Relaxed structures from a DFT study of the aqueous cleavage of the Sc-O bond of ScF2(H2O)-OSc(OH)2(H2O) (a cluster model of Sc2O3) by HF; 3 further explicit waters

They can include metastable forms and fragments. Learned potentials proposed many of the starting structures.

The reactants' complex (3 F, 13 H, 8 O and 2 Sc atoms, singlet), relaxed in B3LYP-D4 in a continuum of water:
26
pbc="F F F"
O 0.019 2.022 1.189
Sc -0.253 -0.044 1.773
O -1.001 -0.548 3.497
O -2.291 0.257 0.961
O -0.123 -1.423 0.218
Sc 1.042 -1.225 -1.482
O -0.875 -1.216 -2.503
F 1.517 0.509 -2.208
F 1.705 -2.698 -2.495
F -2.395 0.531 -1.55
O 2.659 -1.149 -0.045
O -0.423 2.268 -1.369
O 1.736 -0.177 2.124
H 0.878 2.423 1.392
H -0.476 -0.721 4.291
H -2.877 0.907 1.377
H -2.384 0.373 -0.041
H -1.538 -0.518 -2.161
H -0.884 -1.171 -3.472
H -0.96 -1.886 0.051
H 2.073 -0.618 2.916
H 3.506 -0.751 -0.3
H -1.209 1.671 -1.486
H 0.32 1.75 -1.745
H -0.151 2.184 0.199
H 2.387 -0.752 0.869

The products' complex (3 F, 13 H, 8 O and 2 Sc atoms, singlet), relaxed in B3LYP-D4 in a continuum of water:
26
pbc="F F F"
O -2.173 0.782 -3.024
Sc -1.009 0.349 -1.551
O -1.834 0.373 0.441
O -1.461 -1.789 -1.408
O 0.884 -0.119 -1.918
Sc 0.736 -1.815 1.957
O -0.322 2.384 -1.135
F -0.358 -2.53 3.406
F -0.184 -2.872 0.554
F 2.429 -2.262 2.783
O 0.063 0.1 2.161
O 1.234 2.2 0.981
O 1.979 -1.108 0.243
H -1.962 1.023 -3.936
H -1.122 0.287 1.174
H -0.985 -2.264 -0.668
H -1.323 -2.32 -2.208
H 0.29 2.396 -0.333
H -0.986 3.077 -0.993
H 1.482 0.554 -2.276
H -2.394 1.127 0.684
H -0.264 0.347 3.039
H 2.127 1.934 0.713
H 0.852 1.404 1.45
H 1.57 -0.721 -0.598
H 2.73 -0.536 0.465

An intermediate (3 F, 13 H, 8 O and 2 Sc atoms, singlet), relaxed in B3LYP-D4 in a continuum of water:
26
pbc="F F F"
O 1.842 1.269 -0.25
Sc 1.473 0.133 1.344
O 2.879 0.11 2.688
O 0.308 1.76 2.282
O -0.422 -0.703 1.149
Sc -1.937 0.026 -0.12
O -3.367 0.93 -1.614
F -3.495 -0.68 0.794
F -1.701 -1.551 -1.329
F -1.858 1.77 0.882
O 2.136 -1.736 0.428
O 0.754 -2.446 -1.71
O -0.454 1.027 -1.498
H 2.621 1.143 -0.811
H 3.023 -0.43 3.477
H -0.557 1.9 1.802
H 0.725 2.631 2.377
H -3.065 1.686 -2.142
H -4.267 1.151 -1.324
H -0.442 -1.669 1.228
H 1.65 -2.02 -0.405
H 3.081 -1.896 0.282
H -0.172 -2.109 -1.597
H 1.087 -2.009 -2.508
H -0.309 0.556 -2.333
H 0.465 1.155 -1.093
